Relaxed surfaces of C9Sc7Ta4WF6Na (Cm)

Miller indices refer to the conventional cell with roughly a = 5.5 Å, b = 9.6 Å, c = 13.6 Å, beta = 97.8°. A slab's termination, or an adsorbate's site, needn't be the most stable one. Unless it was free, the lattice is the bulk crystal's, which may come from another functional.

A (111) slab (27 C, 18 F, 3 Na, 21 Sc, 12 Ta and 3 W atoms), relaxed in r2SCAN with the first 31 atoms held:
84
Lattice="5.539 0 0 1.8321 14.9322 0 0 0 27.8543" pbc="T T F"
F 1.005 6.606 11.735
F 3.627 10.283 11.785
Sc 6.445 14.46 11.9
C 1.825 3.638 12.103
Sc 1.823 11.52 12.26
Na 2.75 8.173 12.443
C 2.753 0.674 12.457
Sc 5.538 4.752 12.613
C 5.503 12.556 12.804
Ta 0.887 1.806 12.951
F 3.641 5.931 13.084
F 6.55 9.634 13.15
Ta 3.683 13.825 13.365
C 4.606 2.986 13.533
Sc 4.602 10.817 13.726
C 0.003 0.003 13.906
Sc 2.765 4.063 14.061
C 2.735 11.921 14.198
Ta 3.682 1.125 14.384
F 3.627 8.957 14.495
F 0.885 5.202 14.689
Ta 6.441 13.134 14.816
C 1.869 2.274 14.972
Sc 1.845 10.133 15.165
C 4.617 14.239 15.331
Sc 5.541 3.297 15.471
C 5.566 11.197 15.663
W 0.962 0.365 15.916
F 3.779 4.545 16.07
F 6.402 8.222 16.12
Sc 3.68 12.399 16.235
Sc 1.681 1.527 7.595
F 6.14 12.033 7.663
C 4.39 5.672 7.897
Sc 4.597 13.516 7.992
C 5.513 2.62 8.25
Sc 2.711 6.71 8.37
C 2.73 14.643 8.42
Na 5.651 9.979 8.456
Ta 3.846 3.925 8.756
F 1.021 7.993 8.844
F 3.697 11.683 8.839
Ta 4.631 0.953 9.132
C 1.906 5.015 9.281
Sc 1.805 12.886 9.301
C 2.769 2.039 9.474
Sc 5.561 6.182 9.589
C 5.479 13.957 9.852
Ta 1.024 3.211 10.019
F 3.597 7.295 10.307
F 6.4 10.981 10.282
Ta 1.841 0.232 10.491
C 4.64 4.338 10.623
Sc 4.598 12.181 10.854
C 5.535 1.379 10.986
Sc 2.776 5.396 11.199
C 2.788 13.27 11.315
W 3.656 2.45 11.55
C 4.61 1.574 16.437
Sc 4.593 9.411 16.568
Na 5.52 6.104 16.824
C 1.842 13.555 16.793
Sc 2.772 2.71 16.952
C 2.703 10.486 17.182
Ta 5.508 14.719 17.23
F 0.885 3.881 17.38
F 3.772 7.583 17.603
Ta 6.393 11.683 17.684
C 1.857 0.939 17.878
Sc 1.784 8.71 18.233
C 4.595 12.872 18.291
Sc 5.57 2.028 18.484
C 5.429 9.908 18.521
Ta 2.752 13.994 18.638
F 6.208 6.974 18.758
F 3.706 3.085 18.93
Ta 3.552 10.958 19.042
C 4.649 0.22 19.359
Sc 4.623 8.214 19.519
C 1.759 12.325 19.631
Sc 2.723 1.376 19.788
C 2.941 9.291 19.918
W 5.735 13.426 19.865
F 1.135 2.599 20.199
